Relaxed crystal structures

Bi2Sn2S5 (P-3m1), relaxed in HSE06+D3:
{"group": "P-3m1", "cell": {"a": 4.003, "c": 15.698}, "sites": [["S", "1a", 0, 0, 0], ["Sn", "2d", "1/3", "2/3", 0.1077], ["S", "2d", "2/3", "1/3", 0.213], ["Bi", "2c", 0, 0, 0.3308], ["S", "2d", "1/3", "2/3", 0.4194]]}

Sn3WS5 (Pc), relaxed in HSE06+D3:
{"group": "Pc", "cell": {"a": 5.599, "b": 22.83, "c": 6.005, "beta": 88.99}, "sites": [["Sn", "2a", 0.922, 0.0637, 0.69], ["Sn", "2a", 0.4221, 0.0637, 0.1902], ["S", "2a", 0.89, 0.0485, 0.1329], ["S", "2a", 0.3897, 0.0484, 0.6329], ["Sn", "2a", 0.0772, 0.1783, 0.3426], ["Sn", "2a", 0.5751, 0.1783, 0.8437], ["S", "2a", 0.1039, 0.1924, 0.8965], ["S", "2a", 0.6069, 0.1921, 0.3987], ["S", "2a", 0.1072, 0.2904, 0.3942], ["S", "2a", 0.6011, 0.2906, 0.8986], ["Sn", "2a", 0.0849, 0.3039, 0.8408], ["Sn", "2a", 0.5905, 0.3037, 0.3423], ["W", "2a", 0.0238, 0.5, 0.2967], ["W", "2a", 0.5247, 0.4999, 0.044], ["S", "2a", 0.353, 0.4317, 0.2951], ["S", "2a", 0.3537, 0.4316, 0.7946], ["S", "2a", 0.8538, 0.4313, 0.0482], ["S", "2a", 0.8536, 0.4312, 0.5483]]}

Sn3WSe5 (Pc), relaxed in HSE06+D3:
{"group": "Pc", "cell": {"a": 5.825, "b": 23.481, "c": 6.21, "beta": 89.14}, "sites": [["Sn", "2a", 0.92, 0.0637, 0.688], ["Sn", "2a", 0.4201, 0.0637, 0.1886], ["Se", "2a", 0.8948, 0.0511, 0.1377], ["Se", "2a", 0.3946, 0.051, 0.638], ["Sn", "2a", 0.0889, 0.1777, 0.3515], ["Sn", "2a", 0.5874, 0.1778, 0.8533], ["Se", "2a", 0.1094, 0.1886, 0.8988], ["Se", "2a", 0.6111, 0.1886, 0.4018], ["Se", "2a", 0.1128, 0.2925, 0.3953], ["Se", "2a", 0.6087, 0.2927, 0.9006], ["Sn", "2a", 0.0979, 0.3025, 0.8493], ["Sn", "2a", 0.6009, 0.3026, 0.3513], ["W", "2a", 0.0353, 0.5, 0.2744], ["W", "2a", 0.5361, 0.4999, 0.0201], ["Se", "2a", 0.3637, 0.4291, 0.2711], ["Se", "2a", 0.3643, 0.4289, 0.7705], ["Se", "2a", 0.8644, 0.4287, 0.026], ["Se", "2a", 0.8638, 0.4288, 0.5258]]}

Sn3WTe5 (Pc), relaxed in HSE06+D3:
{"group": "Pc", "cell": {"a": 6.176, "b": 24.842, "c": 6.57, "beta": 89.51}, "sites": [["Sn", "2a", 0.918, 0.0637, 0.686], ["Sn", "2a", 0.4191, 0.0637, 0.1866], ["Te", "2a", 0.9022, 0.0529, 0.1366], ["Te", "2a", 0.4019, 0.0528, 0.6372], ["Sn", "2a", 0.1183, 0.1768, 0.347], ["Sn", "2a", 0.614, 0.1768, 0.8502], ["Te", "2a", 0.1302, 0.1866, 0.8946], ["Te", "2a", 0.632, 0.1859, 0.3977], ["Te", "2a", 0.138, 0.2933, 0.3892], ["Te", "2a", 0.6304, 0.2937, 0.896], ["Sn", "2a", 0.1237, 0.3024, 0.8431], ["Sn", "2a", 0.6362, 0.3018, 0.3485], ["W", "2a", 0.0614, 0.4999, 0.2922], ["W", "2a", 0.5644, 0.4999, 0.0344], ["Te", "2a", 0.3898, 0.4273, 0.2851], ["Te", "2a", 0.3893, 0.4273, 0.7847], ["Te", "2a", 0.8911, 0.4264, 0.0432], ["Te", "2a", 0.8895, 0.4266, 0.5436]]}

PbSn2WSe5 (Pc), relaxed in HSE06+D3:
{"group": "Pc", "cell": {"a": 5.863, "b": 23.612, "c": 6.228, "beta": 89.06}, "sites": [["Sn", "2a", 0.92, 0.0635, 0.688], ["Sn", "2a", 0.4201, 0.0636, 0.1884], ["Se", "2a", 0.8904, 0.0503, 0.1367], ["Se", "2a", 0.39, 0.0503, 0.637], ["Sn", "2a", 0.0837, 0.1761, 0.3517], ["Sn", "2a", 0.5838, 0.1763, 0.8525], ["Se", "2a", 0.1082, 0.1855, 0.901], ["Se", "2a", 0.6091, 0.1859, 0.4021], ["Se", "2a", 0.1069, 0.2911, 0.3903], ["Se", "2a", 0.6057, 0.2913, 0.8919], ["Pb", "2a", 0.101, 0.3024, 0.8635], ["Pb", "2a", 0.6016, 0.3028, 0.3633], ["W", "2a", 0.0283, 0.5, 0.2355], ["W", "2a", 0.5282, 0.4999, -0.0182], ["Se", "2a", 0.3561, 0.4295, 0.2326], ["Se", "2a", 0.357, 0.4295, 0.7325], ["Se", "2a", 0.8564, 0.4296, -0.0127], ["Se", "2a", 0.8565, 0.4296, 0.4868]]}

Sn2GeWSe5 (Pc), relaxed in HSE06+D3:
{"group": "Pc", "cell": {"a": 5.799, "b": 23.261, "c": 6.209, "beta": 89.37}, "sites": [["Sn", "2a", 0.92, 0.0639, 0.688], ["Sn", "2a", 0.4164, 0.0651, 0.1908], ["Se", "2a", 0.8944, 0.0516, 0.1389], ["Se", "2a", 0.3946, 0.051, 0.64], ["Sn", "2a", 0.0901, 0.1792, 0.3605], ["Sn", "2a", 0.5974, 0.179, 0.8598], ["Se", "2a", 0.0961, 0.1927, 0.9104], ["Se", "2a", 0.619, 0.1927, 0.4095], ["Se", "2a", 0.1368, 0.2936, 0.4239], ["Se", "2a", 0.5829, 0.2937, 0.9225], ["Ge", "2a", 0.1425, 0.2994, 0.8476], ["Ge", "2a", 0.5737, 0.2996, 0.3447], ["W", "2a", 0.0326, 0.5, 0.2068], ["W", "2a", 0.5336, 0.4999, -0.0454], ["Se", "2a", 0.3619, 0.4282, 0.2053], ["Se", "2a", 0.362, 0.4281, 0.705], ["Se", "2a", 0.8619, 0.428, -0.0421], ["Se", "2a", 0.8612, 0.4281, 0.4578]]}

Sn3WTeSe4 (Pc), relaxed in HSE06+D3:
{"group": "Pc", "cell": {"a": 5.944, "b": 23.536, "c": 6.267, "beta": 88.59}, "sites": [["Sn", "2a", 0.92, 0.0643, 0.688], ["Sn", "2a", 0.4198, 0.0642, 0.1882], ["Se", "2a", 0.8818, 0.05, 0.1321], ["Se", "2a", 0.3818, 0.05, 0.6326], ["Sn", "2a", 0.0637, 0.1714, 0.3418], ["Sn", "2a", 0.5639, 0.1718, 0.8427], ["Se", "2a", 0.1002, 0.1876, 0.8973], ["Se", "2a", 0.6008, 0.1879, 0.3989], ["Te", "2a", 0.1053, 0.2935, 0.3981], ["Te", "2a", 0.6047, 0.2941, 0.8995], ["Sn", "2a", 0.0973, 0.3027, 0.8756], ["Sn", "2a", 0.598, 0.3032, 0.3749], ["W", "2a", 0.0262, 0.4998, 0.2651], ["W", "2a", 0.5264, 0.4998, 1.0106], ["Se", "2a", 0.3552, 0.4298, 0.2625], ["Se", "2a", 0.3533, 0.4299, 0.7616], ["Se", "2a", 0.8555, 0.4298, 0.0171], ["Se", "2a", 0.853, 0.4299, 0.5175]]}

Sn3WTe3Se2 (Pc), relaxed in HSE06+D3:
{"group": "Pc", "cell": {"a": 6.033, "b": 24.459, "c": 6.323, "beta": 90.59}, "sites": [["Sn", "2a", 0.918, 0.0625, 0.68], ["Sn", "2a", 0.4181, 0.0624, 0.1806], ["Te", "2a", 0.9159, 0.0577, 0.1632], ["Te", "2a", 0.4158, 0.0577, 0.6639], ["Sn", "2a", 0.151, 0.1855, 0.4049], ["Sn", "2a", 0.6507, 0.1854, 0.9051], ["Te", "2a", 0.154, 0.1892, 0.9148], ["Te", "2a", 0.6542, 0.1889, 0.4148], ["Te", "2a", 0.1555, 0.3058, 0.4135], ["Te", "2a", 0.6549, 0.3058, 0.913], ["Sn", "2a", 0.1547, 0.309, 0.908], ["Sn", "2a", 0.6553, 0.3086, 0.4036], ["W", "2a", 0.0766, 0.4997, 0.2899], ["W", "2a", 0.5768, 0.4998, 0.0359], ["Se", "2a", 0.4064, 0.4329, 0.2852], ["Se", "2a", 0.4029, 0.4333, 0.7845], ["Se", "2a", 0.9064, 0.4329, 0.0389], ["Se", "2a", 0.903, 0.4332, 0.5399]]}
